Relaxed point defects in K3TaO4 (Pnma)

Each is one defect in a periodic cell, named by the atoms that it adds and removes. Nearby atoms may have rearranged, and its site needn't be the most stable one. Unless it was free, the lattice is the bulk crystal's, which may come from another functional.

One interstitial H atom (HK24O32Ta8, charge +1), loosely relaxed in r2SCAN:
65
Lattice="6.7496 -8.4296 0 6.7496 8.4296 0 6.7496 0 10.0927" pbc="T T T"
Ta 4.498 2.23 0.091
Ta 11.098 2.154 0.151
O 5.736 3.674 0.335
O 5.442 0.692 0.437
O 5.366 -4.768 0.494
O 12.182 0.691 0.507
K 5.674 -2.075 0.676
K 12.356 -1.969 0.774
O 9.642 2.141 1.32
O 3.082 2.282 1.28
O 9.7 -2.127 1.65
O 2.879 -2.129 1.668
K 7.63 -4.391 2.077
K 7.662 0.2 2.073
K 14.369 0.216 2.111
K 7.692 4.003 2.303
K 11.043 -4.39 3.014
K 4.276 0.306 2.954
K 10.986 0.27 3.001
K 11.041 4.003 2.988
O 6.343 -2.033 3.323
O 13.08 -2.125 3.382
O 13 2.123 3.726
O 6.263 2.13 3.762
K 9.103 -2.12 4.314
K 9.123 6.337 4.365
O 8.772 -4.851 4.549
O 8.725 0.56 4.594
O 15.496 0.622 4.551
O 8.795 3.503 4.65
Ta 14.445 2.11 4.905
Ta 7.688 2.048 4.97
Ta 5.821 -2.029 5.127
Ta 12.561 -2.096 5.189
O 11.457 4.949 5.437
O 11.509 -0.606 5.534
O 4.785 -0.539 5.498
O 11.485 -3.562 5.555
K 11.135 2.11 5.732
K 11.149 -6.297 5.775
O 7.241 -2.116 6.343
O 14.006 -2.104 6.367
O 13.929 2.13 6.712
O 7.178 2.049 6.778
K 9.212 -4.029 7.083
K 9.225 -0.287 7.123
K 16.015 -0.251 7.092
K 9.219 4.443 7.104
K 12.535 4.426 7.787
K 12.638 -4.032 8.014
K 5.843 -0.181 8.024
K 12.616 -0.201 7.987
O 17.308 2.138 8.443
O 10.65 2.169 8.425
O 10.458 -2.218 8.821
O 17.363 -2.128 8.77
K 14.641 1.947 9.32
K 14.631 -6.336 9.416
O 14.882 -3.645 9.598
O 14.824 -0.684 9.588
O 8.073 -0.683 9.663
O 14.59 4.748 9.717
Ta 15.91 -2.145 9.942
Ta 9.048 -2.192 10.006
H 13.631 4.269 10.045

One interstitial H atom (HK48O64Ta16, charge -1), relaxed in r2SCAN:
129
Lattice="-13.4993 0 0 -6.7496 8.4296 10.0927 -6.7496 8.4296 -10.0927" pbc="T T T"
K -12.695 8.719 -8.052
K -19.355 8.668 -8.039
K -16.015 8.664 -7.161
K -9.256 8.637 -7.121
O -13.934 6.323 -6.751
O -7.166 6.307 -6.723
O -20.752 10.541 -6.367
O -13.991 10.544 -6.325
K -17.908 6.326 -5.771
K -11.157 6.321 -5.751
O -11.501 9.04 -5.529
O -18.261 9.052 -5.517
O -18.24 12.018 -5.523
O -11.467 12.004 -5.496
Ta -19.311 10.542 -5.181
Ta -12.543 10.528 -5.156
Ta -14.456 6.325 -4.946
Ta -7.687 6.313 -4.919
O -15.53 4.848 -4.603
O -8.757 4.837 -4.576
O -15.503 7.811 -4.578
O -8.739 7.802 -4.584
K -15.843 10.533 -4.352
K -9.091 10.526 -4.331
O -13.01 6.309 -3.775
O -6.245 6.314 -3.733
O -19.834 10.548 -3.377
O -13.065 10.53 -3.351
K -4.296 4.434 -2.983
K -17.743 8.218 -2.981
K -17.753 12.868 -2.978
K -11 12.855 -2.962
K -11.019 4.415 -2.937
K -10.989 8.188 -2.938
K -14.466 4.41 -2.105
K -14.311 8.15 -2.059
K -7.639 8.186 -2.06
K -21.129 12.864 -2.065
K -14.377 12.851 -2.078
K -7.719 4.428 -2.03
O -9.65 2.112 -1.696
O -2.958 2.098 -1.679
O -16.458 10.542 -1.681
O -9.683 10.552 -1.671
O -9.644 6.397 -1.399
O -16.37 6.333 -1.331
O -23.145 14.726 -1.334
O -16.379 14.761 -1.317
K -5.736 2.127 -0.714
K -12.414 2.211 -0.706
K -19.22 10.538 -0.713
K -12.45 10.498 -0.701
O -12.411 5.006 -0.57
O -5.373 4.882 -0.501
O -18.852 7.836 -0.485
O -12.012 7.795 -0.458
O -18.874 13.275 -0.48
O -12.148 13.273 -0.489
O -25.639 16.234 -0.492
O -18.889 16.238 -0.474
Ta -11.043 6.211 -0.146
Ta -17.802 6.348 -0.137
Ta -24.581 14.75 -0.144
Ta -17.82 14.76 -0.13
H -10.089 4.246 0.037
Ta -2.439 2.082 0.129
Ta -9.2 2.213 0.146
Ta -15.93 10.529 0.121
Ta -9.165 10.532 0.134
O -8.275 0.603 0.433
O -1.384 0.598 0.477
O -14.875 3.553 0.492
O -8.107 9.049 0.483
O -14.862 9.05 0.465
O -21.6 12.01 0.479
O -14.875 12.014 0.472
O -7.797 3.375 0.572
K -7.838 6.195 0.699
K -14.494 6.303 0.693
K -14.528 14.749 0.705
K -21.301 14.778 0.693
O -3.873 2.092 1.321
O -17.369 10.531 1.31
O -10.604 10.554 1.322
O -10.603 2.045 1.396
O -17.285 6.328 1.672
O -10.614 6.365 1.699
O -24.066 14.726 1.662
O -17.289 14.745 1.671
K -12.529 3.997 2.026
K -12.559 8.583 2.039
K -5.764 4.02 2.1
K -19.389 8.625 2.068
K -19.37 12.435 2.07
K -12.617 12.42 2.055
K -9.224 4.011 2.931
K -9.259 8.61 2.945
K -15.945 3.997 2.976
K -15.979 8.632 2.961
K -22.748 12.428 2.954
K -15.992 12.418 2.971
O -13.926 6.317 3.39
O -7.165 6.326 3.371
O -20.751 10.533 3.724
O -14.003 10.526 3.708
K -17.889 6.32 4.349
K -11.16 6.311 4.332
O -11.505 12.014 4.545
O -18.248 9.05 4.564
O -11.489 9.051 4.561
O -18.249 12.012 4.563
Ta -19.31 10.531 4.91
Ta -12.561 10.529 4.891
Ta -14.44 6.327 5.194
Ta -7.687 6.324 5.175
O -15.495 4.842 5.541
O -8.748 4.843 5.523
O -15.51 7.806 5.527
O -8.75 7.804 5.522
K -9.109 10.535 5.736
K -15.841 10.548 5.754
O -12.996 6.331 6.377
O -6.246 6.323 6.36
O -19.834 10.527 6.714
O -13.078 10.539 6.695
K -17.741 8.245 7.14
K -11.019 8.222 7.121
K -7.611 8.23 8.016
K -14.433 8.266 8.043

One interstitial H atom (HK48O64Ta16, atomic moments summing to 0.6 μB), loosely relaxed in r2SCAN:
129
Lattice="-13.4993 0 0 -6.7496 8.4296 10.0927 -6.7496 8.4296 -10.0927" pbc="T T T"
K -19.37 8.65 -8.022
K -12.635 8.656 -8.026
K -15.997 8.645 -7.115
K -9.245 8.65 -7.117
O -13.92 6.326 -6.723
O -7.172 6.322 -6.72
O -20.748 10.541 -6.362
O -14.002 10.541 -6.359
K -17.907 6.321 -5.761
K -11.154 6.322 -5.761
O -18.248 9.055 -5.526
O -11.499 9.054 -5.527
O -18.243 12.019 -5.526
O -11.492 12.016 -5.519
Ta -19.306 10.538 -5.178
Ta -12.559 10.536 -5.176
Ta -14.441 6.323 -4.917
Ta -7.693 6.322 -4.915
O -15.507 4.844 -4.574
O -8.756 4.841 -4.567
O -15.501 7.805 -4.566
O -8.75 7.806 -4.568
K -15.845 10.537 -4.33
K -9.093 10.538 -4.332
O -12.998 6.319 -3.735
O -6.25 6.319 -3.731
O -19.828 10.538 -3.373
O -13.08 10.533 -3.371
K -11.021 4.435 -2.973
K -4.264 4.437 -2.976
K -17.754 8.209 -2.976
K -11.004 8.214 -2.978
K -17.753 12.864 -2.975
K -11.003 12.866 -2.973
K -14.417 4.432 -2.082
K -7.644 4.424 -2.073
K -14.366 8.204 -2.066
K -7.629 8.21 -2.071
K -21.127 12.859 -2.07
K -14.379 12.865 -2.072
O -9.696 2.109 -1.674
O -2.958 2.106 -1.673
O -16.453 10.536 -1.674
O -9.703 10.536 -1.674
O -16.37 6.327 -1.317
O -9.627 6.338 -1.333
O -23.122 14.747 -1.319
O -16.374 14.753 -1.314
K -12.474 2.139 -0.706
K -5.715 2.103 -0.717
K -19.219 10.535 -0.713
K -12.467 10.551 -0.711
O -5.372 4.844 -0.482
O -12.234 4.917 -0.502
O -18.876 7.804 -0.481
O -12.082 7.839 -0.471
O -18.874 13.268 -0.478
O -12.132 13.284 -0.479
O -25.62 16.246 -0.48
O -18.881 16.234 -0.477
Ta -17.811 6.325 -0.134
Ta -11.065 6.327 -0.134
Ta -24.562 14.761 -0.133
Ta -17.817 14.753 -0.131
H -10.086 4.237 0.022
Ta -9.186 2.104 0.136
Ta -2.438 2.106 0.134
Ta -15.933 10.537 0.131
Ta -9.187 10.529 0.132
O -8.178 0.586 0.466
O -1.373 0.627 0.481
O -8.004 3.505 0.507
O -14.878 3.587 0.482
O -8.128 9.045 0.48
O -14.869 9.057 0.478
O -21.618 12.006 0.479
O -14.875 12.021 0.479
K -14.532 6.328 0.717
K -7.776 6.294 0.706
K -21.283 14.737 0.711
K -14.531 14.755 0.713
O -10.623 2.1 1.333
O -3.88 2.103 1.318
O -17.376 10.537 1.315
O -10.627 10.542 1.318
O -17.291 6.324 1.673
O -10.556 6.336 1.676
O -24.046 14.753 1.674
O -17.297 14.754 1.674
K -12.606 4.007 2.072
K -5.828 4.001 2.083
K -19.371 8.648 2.069
K -12.614 8.654 2.069
K -19.37 12.425 2.072
K -12.622 12.43 2.07
K -15.985 3.993 2.977
K -9.225 3.993 2.977
K -15.993 8.649 2.975
K -9.244 8.649 2.975
K -22.746 12.424 2.973
K -15.997 12.425 2.976
O -13.914 6.323 3.374
O -7.167 6.32 3.371
O -20.757 10.538 3.733
O -14.007 10.537 3.73
K -17.896 6.323 4.334
K -11.148 6.323 4.336
O -18.25 9.057 4.568
O -11.501 9.057 4.567
O -18.253 12.018 4.569
O -11.504 12.019 4.568
Ta -19.314 10.537 4.916
Ta -12.565 10.537 4.915
Ta -14.435 6.323 5.178
Ta -7.685 6.324 5.178
O -15.496 4.841 5.526
O -8.746 4.842 5.525
O -15.499 7.804 5.526
O -8.749 7.804 5.526
K -15.851 10.538 5.756
K -9.102 10.538 5.759
O -12.993 6.323 6.362
O -6.242 6.323 6.36
O -19.832 10.54 6.722
O -13.087 10.537 6.72
K -17.755 8.212 7.118
K -11.007 8.211 7.118
K -14.385 8.204 8.022
K -7.628 8.213 8.024
